Relaxed crystal structures

Ba2In2Bi3 (C2/m), relaxed in r2SCAN+rVV10:
{"group": "C2/m", "cell": {"a": 17.731, "b": 4.938, "c": 14.942, "beta": 126.54}, "sites": [["Ba", "4i", 0.0992, 0, 0.3374], ["Ba", "4i", 0.1452, 0, 0.0465], ["In", "4i", 0.2431, 0, 0.6903], ["In", "4i", 0.4324, 0, 0.3333], ["Bi", "4i", 0.1588, 0, 0.815], ["Bi", "4i", 0.3487, 0, 0.4583], ["Bi", "4i", 0.4484, 0, 0.8647]]}

BiIn3Te4 (Pm-3m), relaxed in r2SCAN+rVV10:
{"group": "Pm-3m", "cell": {"a": 6.285}, "sites": [["Bi", "1a", 0, 0, 0], ["In", "3c", 0, 0.5, 0.5], ["Te", "1b", 0.5, 0.5, 0.5], ["Te", "3d", 0.5, 0, 0]]}

BaBi4Te4 (P-3m1), relaxed in r2SCAN+rVV10:
{"group": "P-3m1", "cell": {"a": 4.544, "c": 18.46}, "sites": [["Ba", "1a", 0, 0, 0], ["Te", "2d", "1/3", "2/3", 0.12], ["Bi", "2d", "2/3", "1/3", 0.228], ["Te", "2c", 0, 0, 0.3168], ["Bi", "2d", "1/3", "2/3", 0.4566]]}

BaBi3 (Pm-3m), relaxed in r2SCAN:
{"group": "Pm-3m", "cell": {"a": 5.147}, "sites": [["Ba", "1a", 0, 0, 0], ["Bi", "3c", 0, 0.5, 0.5]]}

BaPb6Bi (Fm-3m), relaxed in r2SCAN+rVV10:
{"group": "Fm-3m", "cell": {"a": 10.085}, "sites": [["Ba", "4a", 0, 0, 0], ["Bi", "4b", 0.5, 0.5, 0.5], ["Pb", "24d", 0, 0.25, 0.25]]}

BaPb3 (Pm-3m), no spin, relaxed in r2SCAN+rVV10:
{"group": "Pm-3m", "cell": {"a": 5.071}, "sites": [["Ba", "1a", 0, 0, 0], ["Pb", "3c", 0, 0.5, 0.5]]}

BiIn2Te3 (P-3m1), relaxed in r2SCAN+rVV10:
{"group": "P-3m1", "cell": {"a": 4.441, "c": 11.126}, "sites": [["Bi", "1a", 0, 0, 0], ["Te", "2d", "1/3", "2/3", 0.168], ["In", "2d", "2/3", "1/3", 0.3411], ["Te", "1b", 0, 0, 0.5]]}

Bi3In4Te7 (R-3m), relaxed in r2SCAN+rVV10:
{"group": "R-3m", "cell": {"a": 4.487, "c": 78.011}, "sites": [["Bi", "3a", 0, 0, 0], ["Te", "6c", 0, 0, 0.3569], ["In", "6c", 0, 0, 0.7148], ["Te", "6c", 0, 0, 0.0719], ["Bi", "6c", 0, 0, 0.4294], ["Te", "6c", 0, 0, 0.7857], ["In", "6c", 0, 0, 0.1444], ["Te", "3b", 0, 0, 0.5]]}

Bi2InTe3 (P-3m1), relaxed in r2SCAN+rVV10:
{"group": "P-3m1", "cell": {"a": 4.679, "c": 10.351}, "sites": [["In", "1a", 0, 0, 0], ["Te", "2d", "1/3", "2/3", 0.1695], ["Bi", "2d", "2/3", "1/3", 0.3287], ["Te", "1b", 0, 0, 0.5]]}

BiInTe2 (Fd-3m), relaxed in r2SCAN:
{"group": "Fd-3m", "origin": 2, "cell": {"a": 12.912}, "sites": [["Bi", "16c", 0, 0, 0], ["In", "16d", 0.5, 0.5, 0.5], ["Te", "32e", 0.247, 0.247, 0.247]]}

KBaBi6 (Fm-3m), relaxed in r2SCAN:
{"group": "Fm-3m", "cell": {"a": 10.201}, "sites": [["Ba", "4a", 0, 0, 0], ["K", "4b", 0.5, 0.5, 0.5], ["Bi", "24d", 0, 0.25, 0.25]]}

BaSrBi6 (Fm-3m), relaxed in r2SCAN+rVV10:
{"group": "Fm-3m", "cell": {"a": 10.14}, "sites": [["Ba", "4a", 0, 0, 0], ["Sr", "4b", 0.5, 0.5, 0.5], ["Bi", "24d", 0, 0.25, 0.25]]}

BaCaBi6 (Fm-3m), relaxed in r2SCAN:
{"group": "Fm-3m", "cell": {"a": 10.125}, "sites": [["Ba", "4a", 0, 0, 0], ["Ca", "4b", 0.5, 0.5, 0.5], ["Bi", "24d", 0, 0.25, 0.25]]}

BaSrBi6 (Cm), relaxed in r2SCAN+rVV10:
{"group": "Cm", "cell": {"a": 10.904, "b": 8.616, "c": 6.615, "beta": 111.98}, "sites": [["Ba", "2a", 0.1635, 0, 0.3088], ["Sr", "2a", 0.835, 0, 0.6961], ["Bi", "2a", 0.4709, 0, 0.7726], ["Bi", "2a", 0.5244, 0, 0.252], ["Bi", "4b", 0.1353, 0.2129, 0.7829], ["Bi", "4b", 0.8588, 0.204, 0.2154]]}

BaSrBi6 (P4/mmm), relaxed in r2SCAN+rVV10:
{"group": "P4/mmm", "cell": {"a": 5.07, "c": 10.137}, "sites": [["Ba", "1a", 0, 0, 0], ["Sr", "1b", 0, 0, 0.5], ["Bi", "1c", 0.5, 0.5, 0], ["Bi", "1d", 0.5, 0.5, 0.5], ["Bi", "4i", 0, 0.5, 0.2561]]}
